Relaxed structures from a DFT study of interstitial O in Ge (Fd-3m); at the measured lattice

They can include metastable forms, forms that only their symmetry keeps from distorting, and reference structures, such as a clean host or a free molecule. Many lattices were held, and may come from another functional. Learned potentials proposed many of the starting structures, and made any amorphous part.

A supercell with the defect (64 Ge and 1 O atoms), relaxed in r2SCAN:
65
Lattice="-11.3141 0.0001 0 -0.0001 11.3155 0 0 0 -11.3156" pbc="T T T"
Ge -4.926 6.299 -10.672
Ge -10.575 0.695 -10.564
Ge -4.95 0.708 -10.61
Ge -7.772 3.536 -10.622
Ge -2.108 3.548 -10.584
Ge -10.616 6.368 -10.608
Ge -7.793 9.177 -10.635
Ge -2.143 9.204 -10.597
Ge -6.399 7.656 -9.323
Ge -6.344 2.141 -9.202
Ge -0.725 2.093 -9.181
Ge -9.214 4.926 -9.207
Ge -3.513 4.97 -9.18
Ge -0.723 7.786 -9.2
Ge -9.163 10.599 -9.173
Ge -3.572 10.602 -9.176
Ge -5.006 9.041 -7.94
Ge -7.777 0.744 -7.786
Ge -2.157 0.706 -7.75
Ge -10.626 3.519 -7.781
Ge -4.945 3.563 -7.777
Ge -7.811 6.345 -7.799
Ge -10.63 9.199 -7.784
Ge -2.123 6.393 -7.748
Ge -6.565 10.319 -6.61
Ge -9.204 2.128 -6.353
Ge -3.478 2.224 -6.354
Ge -6.374 4.966 -6.376
Ge -0.691 4.965 -6.37
Ge -9.261 7.732 -6.384
Ge -3.575 7.816 -6.369
Ge -0.718 10.619 -6.358
O -5.162 10.798 -5.634
Ge -7.784 3.549 -4.961
Ge -4.961 6.376 -4.958
Ge -7.887 9.128 -4.968
Ge -10.623 0.716 -4.94
Ge -2.08 3.596 -4.934
Ge -10.626 6.345 -4.944
Ge -2.157 9.233 -4.944
Ge -4.661 0.907 -4.701
Ge -6.365 7.815 -3.568
Ge -0.735 7.781 -3.567
Ge -6.399 2.125 -3.526
Ge -0.688 2.153 -3.517
Ge -9.176 4.971 -3.533
Ge -3.541 4.972 -3.534
Ge -9.218 10.6 -3.542
Ge -3.378 10.667 -3.372
Ge -7.797 0.686 -2.117
Ge -4.939 3.509 -2.139
Ge -10.583 3.557 -2.11
Ge -7.749 6.384 -2.134
Ge -2.129 6.38 -2.117
Ge -10.625 9.171 -2.135
Ge -4.944 9.231 -2.143
Ge -1.994 0.743 -1.989
Ge -9.194 2.113 -0.698
Ge -3.517 2.137 -0.679
Ge -6.351 4.921 -0.749
Ge -0.71 4.959 -0.708
Ge -9.203 7.767 -0.73
Ge -3.548 7.8 -0.721
Ge -6.365 10.608 -0.707
Ge -0.638 10.584 -0.641

A supercell with the defect (64 Ge and 1 O atoms), relaxed in HSE06:
65
Lattice="-11.3141 0.0001 0 -0.0001 11.3155 0 0 0 -11.3156" pbc="T T T"
Ge -4.931 6.299 -10.673
Ge -10.577 0.702 -10.566
Ge -4.95 0.707 -10.609
Ge -7.775 3.536 -10.616
Ge -2.114 3.545 -10.588
Ge -10.613 6.366 -10.608
Ge -7.791 9.18 -10.631
Ge -2.137 9.201 -10.598
Ge -6.397 7.661 -9.319
Ge -6.349 2.134 -9.2
Ge -0.722 2.102 -9.183
Ge -9.208 4.933 -9.202
Ge -3.521 4.965 -9.184
Ge -0.72 7.781 -9.198
Ge -9.171 10.599 -9.178
Ge -3.566 10.602 -9.18
Ge -5.004 9.046 -7.937
Ge -7.786 0.739 -7.788
Ge -2.15 0.706 -7.756
Ge -10.623 3.526 -7.78
Ge -4.947 3.555 -7.776
Ge -7.804 6.349 -7.792
Ge -2.129 6.389 -7.752
Ge -10.626 9.194 -7.783
Ge -6.566 10.322 -6.608
Ge -9.204 2.128 -6.355
Ge -3.471 2.221 -6.358
Ge -6.369 4.963 -6.372
Ge -0.693 4.968 -6.371
Ge -9.255 7.733 -6.379
Ge -3.574 7.814 -6.37
Ge -0.715 10.615 -6.361
O -5.175 10.823 -5.648
Ge -7.785 3.547 -4.959
Ge -4.958 6.372 -4.954
Ge -7.882 9.126 -4.96
Ge -10.62 0.712 -4.943
Ge -2.078 3.595 -4.937
Ge -10.628 6.348 -4.943
Ge -2.155 9.232 -4.945
Ge -4.664 0.908 -4.707
Ge -6.364 7.809 -3.561
Ge -0.731 7.786 -3.562
Ge -6.394 2.131 -3.526
Ge -0.692 2.146 -3.523
Ge -9.183 4.967 -3.535
Ge -3.536 4.969 -3.533
Ge -9.211 10.605 -3.54
Ge -3.386 10.663 -3.377
Ge -7.791 0.692 -2.116
Ge -4.941 3.516 -2.135
Ge -10.59 3.551 -2.113
Ge -7.759 6.38 -2.132
Ge -2.124 6.377 -2.117
Ge -10.621 9.179 -2.131
Ge -4.944 9.225 -2.136
Ge -2.001 0.74 -1.994
Ge -9.193 2.117 -0.701
Ge -3.521 2.134 -0.683
Ge -6.359 4.922 -0.748
Ge -0.708 4.956 -0.707
Ge -9.202 7.772 -0.727
Ge -3.544 7.795 -0.719
Ge -6.364 10.608 -0.707
Ge -0.64 10.589 -0.641

A supercell with the defect (64 Ge and 1 O atoms), relaxed in PBEsol:
65
Lattice="-11.3141 0.0001 0 -0.0001 11.3155 0 0 0 -11.3156" pbc="T T T"
Ge -4.925 6.29 -10.681
Ge -10.569 0.698 -10.556
Ge -4.95 0.707 -10.609
Ge -7.779 3.543 -10.62
Ge -2.114 3.546 -10.59
Ge -10.614 6.366 -10.608
Ge -7.79 9.182 -10.631
Ge -2.142 9.203 -10.596
Ge -6.397 7.651 -9.332
Ge -6.351 2.141 -9.208
Ge -0.724 2.1 -9.186
Ge -9.208 4.938 -9.199
Ge -3.514 4.969 -9.181
Ge -0.722 7.782 -9.2
Ge -9.154 10.603 -9.164
Ge -3.567 10.605 -9.176
Ge -5.005 9.039 -7.945
Ge -2.151 0.709 -7.753
Ge -7.771 0.751 -7.774
Ge -10.627 3.526 -7.785
Ge -4.951 3.56 -7.784
Ge -7.804 6.356 -7.789
Ge -10.627 9.197 -7.787
Ge -2.127 6.394 -7.745
Ge -6.561 10.316 -6.604
Ge -9.209 2.134 -6.354
Ge -3.48 2.225 -6.364
Ge -6.37 4.966 -6.374
Ge -0.693 4.967 -6.371
Ge -9.261 7.738 -6.379
Ge -3.578 7.819 -6.368
Ge -0.714 10.617 -6.362
O -5.13 10.767 -5.635
Ge -7.79 3.553 -4.961
Ge -4.959 6.373 -4.954
Ge -7.889 9.132 -4.956
Ge -10.622 0.713 -4.942
Ge -2.087 3.597 -4.939
Ge -10.628 6.346 -4.943
Ge -2.159 9.236 -4.947
Ge -4.659 0.902 -4.707
Ge -6.368 7.811 -3.565
Ge -0.736 7.785 -3.569
Ge -6.406 2.117 -3.539
Ge -0.699 2.147 -3.528
Ge -9.182 4.971 -3.53
Ge -3.54 4.97 -3.53
Ge -9.217 10.609 -3.533
Ge -3.376 10.664 -3.368
Ge -7.797 0.693 -2.109
Ge -4.945 3.5 -2.149
Ge -10.595 3.551 -2.118
Ge -7.756 6.384 -2.13
Ge -2.125 6.379 -2.116
Ge -10.624 9.172 -2.134
Ge -4.947 9.226 -2.142
Ge -1.99 0.741 -1.98
Ge -6.356 4.915 -0.758
Ge -9.2 2.121 -0.698
Ge -3.523 2.134 -0.684
Ge -0.709 4.957 -0.708
Ge -9.202 7.772 -0.725
Ge -3.546 7.8 -0.721
Ge -6.363 10.609 -0.707
Ge -0.63 10.583 -0.632

A supercell with the defect (64 Ge and 1 O atoms), relaxed in RPBE:
65
Lattice="-11.3141 0.0001 0 -0.0001 11.3155 0 0 0 -11.3156" pbc="T T T"
Ge -4.92 6.283 -10.688
Ge -4.949 0.707 -10.611
Ge -7.779 3.544 -10.622
Ge -2.115 3.548 -10.589
Ge -10.613 6.366 -10.608
Ge -7.793 9.183 -10.63
Ge -2.145 9.204 -10.596
Ge -10.562 0.697 -10.549
Ge -6.404 7.638 -9.343
Ge -6.348 2.144 -9.212
Ge -0.73 2.094 -9.187
Ge -9.21 4.935 -9.198
Ge -3.511 4.973 -9.178
Ge -0.722 7.784 -9.202
Ge -9.145 10.607 -9.153
Ge -3.571 10.603 -9.174
Ge -5.012 9.029 -7.957
Ge -2.156 0.706 -7.751
Ge -7.762 0.764 -7.768
Ge -10.631 3.522 -7.788
Ge -4.951 3.563 -7.786
Ge -7.807 6.355 -7.788
Ge -10.626 9.199 -7.788
Ge -2.125 6.4 -7.742
Ge -6.561 10.316 -6.609
Ge -9.212 2.136 -6.352
Ge -3.484 2.225 -6.365
Ge -6.37 4.966 -6.373
Ge -0.692 4.966 -6.374
Ge -9.263 7.738 -6.378
Ge -3.581 7.823 -6.369
Ge -0.715 10.615 -6.361
O -5.11 10.747 -5.636
Ge -7.792 3.556 -4.962
Ge -4.958 6.374 -4.955
Ge -7.89 9.136 -4.955
Ge -10.623 0.713 -4.943
Ge -2.088 3.599 -4.94
Ge -10.627 6.345 -4.941
Ge -2.164 9.24 -4.945
Ge -4.659 0.902 -4.702
Ge -6.365 7.816 -3.567
Ge -0.741 7.783 -3.572
Ge -6.418 2.109 -3.545
Ge -0.698 2.151 -3.529
Ge -9.178 4.975 -3.526
Ge -3.542 4.969 -3.529
Ge -9.22 10.608 -3.531
Ge -3.366 10.672 -3.355
Ge -4.949 3.492 -2.159
Ge -7.8 0.69 -2.106
Ge -10.592 3.553 -2.118
Ge -7.75 6.39 -2.129
Ge -2.126 6.379 -2.115
Ge -10.628 9.169 -2.137
Ge -4.945 9.231 -2.144
Ge -1.976 0.749 -1.969
Ge -6.355 4.909 -0.764
Ge -9.202 2.12 -0.697
Ge -3.525 2.138 -0.685
Ge -0.709 4.957 -0.708
Ge -9.204 7.773 -0.726
Ge -3.548 7.802 -0.722
Ge -6.363 10.607 -0.705
Ge -0.623 10.578 -0.625
